Relaxed structures: I-42d AgAlS2(110) on I-42d ZnGeP2(110)

1 cell of AgAlS2(110) on 1 of ZnGeP2(110), with [1-11] along [1-11]; the film is strained by +3.9% and −4.8% in the plane and −0.2% along its normal. The learned potential PET-MAD placed the film on the substrate, for up to three pairs of terminations. DFT then relaxed up to 6 Å on each side of the interface, with the rest of the substrate held and the rest of the film rigid, and the same atoms of each slab alone.

The strained slab of I-42d AgAlS2(110) alone (9 Ag, 9 Al and 18 S atoms), relaxed in r2SCAN+rVV10:
36
Lattice="6.5786 0 0 -2.093 6.2368 0 0 0 30.72" pbc="T T F"
S 3.121 2.354 6.728
S -1.23 5.831 7.441
Al 2.827 0.537 7.823
Ag 5.043 3.365 7.815
Ag 2.297 3.026 9.004
S 2.122 5.624 9.144
Al 6.343 0.134 9.312
S -0.143 2.369 9.587
S -1.317 5.496 11.146
Al 5.346 3.265 11.349
Ag 3.158 0.115 11.351
S 3.184 2.643 11.466
S -0.084 2.601 13.161
Ag 6.452 0.089 13.348
Al 2.056 3.247 13.346
S 1.989 5.481 13.533
S 3.034 2.362 15.174
Al 3.104 0.128 15.362
Ag 5.401 3.207 15.363
S -1.13 5.718 15.547
S 2.159 5.72 17.191
Al 6.392 0.128 17.376
Ag 2.116 3.207 17.377
S -0.254 2.362 17.562
S -1.333 5.492 19.252
Ag 3.143 0.093 19.374
Al 5.331 3.242 19.379
S 3.186 2.613 19.572
S -0.05 2.487 21.132
Al 2.033 3.297 21.41
S 2.054 5.551 21.576
Ag -1.991 6.21 21.703
Al 2.608 0.266 22.886
Ag 5.129 3.49 22.902
S 2.891 2.421 23.273
S -1.097 5.633 23.982
